Relaxed structures from a DFT study of interstitial O in amorphous Ga-Zn oxide (Ga:Zn = 5:1)

They can include metastable forms and reference structures, such as a clean host or a free molecule. Learned potentials proposed many of the starting structures, and made any amorphous part.

A periodic cell (Ga60O103Zn12, charge -2), relaxed in HSE06:
175
Lattice="12.7802 0 0 0 12.7802 0 0 0 12.7802" pbc="T T T"
O 9.952 12.544 0.041
Ga 9.234 10.757 0.228
O 0.763 2.529 0.258
O 3.191 1.417 0.439
Ga 5.055 8.511 0.445
O 0.294 9.81 0.396
O 10.937 4.5 0.537
Ga 0.417 7.959 0.465
Zn 8.23 7.339 0.566
O 5.873 12.713 0.586
Ga 11.828 2.867 0.792
O 6.858 4.196 0.79
O 2.644 4.735 0.888
O 9.411 9.069 0.919
Ga 4.083 12.658 0.903
Ga 1.522 10.988 1.006
O 8.411 1.577 1.144
O 4.431 6.953 1.118
Ga 5.698 5.58 1.294
Zn 2.338 2.951 1.473
O 11.841 7.249 1.493
O 1.776 7.418 1.487
O 11.255 1.433 1.826
O 8.3 11.661 1.767
Ga 9.713 0.278 1.976
Ga 7.585 3.038 1.956
O 5.315 9.443 2.025
Ga 6.865 0.195 2.11
Ga 3.044 6.106 2.052
O 2.515 9.9 2.11
O 1.254 12.471 2.117
Ga 11.316 5.523 2.196
O 7.022 6.629 2.183
Ga 10.372 8.187 2.156
O 9.595 6.481 2.257
O 12.32 3.873 2.45
O 10.997 11.687 2.512
Ga 12.366 0.144 2.629
O 6.284 1.935 2.677
O 4.573 5.071 2.728
O 3.981 12.194 2.657
O 8.699 4.021 3.025
Ga 1.897 8.432 3.113
Ga 4.092 10.373 3.119
Zn 6.209 8.17 3.306
O 2.156 2.405 3.387
Ga 8.236 5.836 3.434
Zn 7.864 10.704 3.538
Zn 2.519 0.369 3.587
O 9.2 1.015 3.658
O 2.425 6.672 3.727
O 10.595 8.931 3.822
Zn 9.82 2.768 3.92
Ga 0.217 2.907 3.868
O 7.91 8.878 3.899
O 6.861 12.355 3.866
O 11.551 6.014 4.056
O 0.425 8.796 4.119
Ga 10.863 10.784 4.14
O 12.584 1.142 4.165
Ga 5.689 1.969 4.429
Ga 5.045 5.365 4.493
O 2.959 9.465 4.471
O 5.283 10.272 4.64
O 4.662 3.439 4.714
O 5.085 7.274 4.652
O 6.869 5.154 4.77
Ga 11.938 7.702 4.822
O 9.292 11.217 4.939
O 12.399 11.363 4.854
O 4.556 0.616 4.986
Ga 2.828 3.318 4.995
O 1.034 4.116 5.017
O 11.18 3.375 5.054
O 8.894 6.652 5.089
Zn 1.279 10.325 5.214
Ga 8.56 0.269 5.256
Ga 9.013 8.526 5.356
Ga 5.664 11.895 5.416
O 1.895 12.435 5.369
O 7.173 1.985 5.524
Ga 2.04 6.361 5.473
Ga 12.159 4.985 5.561
Ga 4.28 8.682 5.602
Ga 0.041 0.143 5.815
O 3.357 5.093 5.921
O 0.29 6.574 5.985
O 10.801 8.284 6.237
Ga 7.818 5.755 6.258
O 9.884 0.998 6.429
O 2.773 2.18 6.425
O 7.277 12.187 6.401
Ga 3.238 0.36 6.479
O 2.75 7.714 6.464
O 12.75 1.82 6.736
Ga 11.039 2.605 6.791
O 8.062 9.165 6.88
Ga 7.057 2.984 7.02
O 8.42 4.268 7.146
O 4.559 11.988 7.058
O 4.922 9.059 7.216
O 0.985 9.989 7.156
O 11.648 4.429 7.314
O 11.902 12.217 7.405
Ga 7.956 10.907 7.487
O 5.606 4.068 7.604
O 6.984 6.731 7.585
Ga 3.804 4.611 7.679
Ga 1.415 2.164 7.824
Ga 1.735 8.441 7.755
Ga 11.255 8.036 8.009
Ga 6.46 8.569 7.963
O 2.084 0.413 8.066
Ga 10.371 0.245 8.175
Ga 12.515 10.758 8.269
O 2.309 3.793 8.355
O 10.388 2.196 8.525
O 0.219 7.589 8.495
O 7.578 2.219 8.595
O 9.233 11.586 8.637
O 6.609 10.476 8.713
Ga 6.157 5.562 8.756
O 10.391 6.648 8.847
Ga 5.087 11.539 8.758
O 4.366 5.914 8.902
O 11.119 9.657 8.861
Ga 11.581 5.243 8.962
Zn 8.83 3.689 9.101
O 2.499 8.239 9.398
O 0.369 2.556 9.544
O 3.486 11.025 9.632
Ga 2.062 12.22 9.606
O 5.821 8.015 9.749
O 5.338 0.287 9.775
O 8.459 8.736 9.849
Ga 6.672 1.487 9.949
O 0.648 11.055 9.852
O 11.193 0.342 9.994
Ga 1.51 3.927 10.032
O 7.394 5.069 9.989
O 0.366 5.359 9.97
Ga 9.588 10.253 9.998
Ga 11.41 2.238 10.1
O 10.549 4.205 10.148
Zn 8.875 6.876 10.099
Ga 4.035 7.485 10.133
Ga 1.161 7.078 10.173
O 2.385 0.805 10.767
Ga 6.898 9.21 10.895
O 7.922 0.7 11.046
O 5.724 2.69 10.981
O 2.733 6.351 11.013
Zn 3.971 1.897 11.094
O 2.869 3.548 11.138
Zn 12.652 9.835 11.217
Ga 3.864 10.436 11.329
O 5.667 10.593 11.321
O 0.141 7.895 11.432
O 10.829 10.573 11.394
O 8.224 10.646 11.475
Ga 6.695 4.14 11.623
Ga 11.402 12.374 11.648
O 8.493 3.369 11.657
Zn 6.79 12.07 11.724
O 3.877 8.677 11.771
O 10.887 2.124 11.92
Ga 9.83 4.661 11.881
O 9.091 6.311 11.908
Ga 3.45 5.037 12.039
O 5.264 5.297 12.089
Ga 9.053 1.596 12.153
Ga 1.491 1.003 12.351
O 0.27 12.431 12.422
O 6.728 8.235 12.482
O 3.041 11.449 12.662
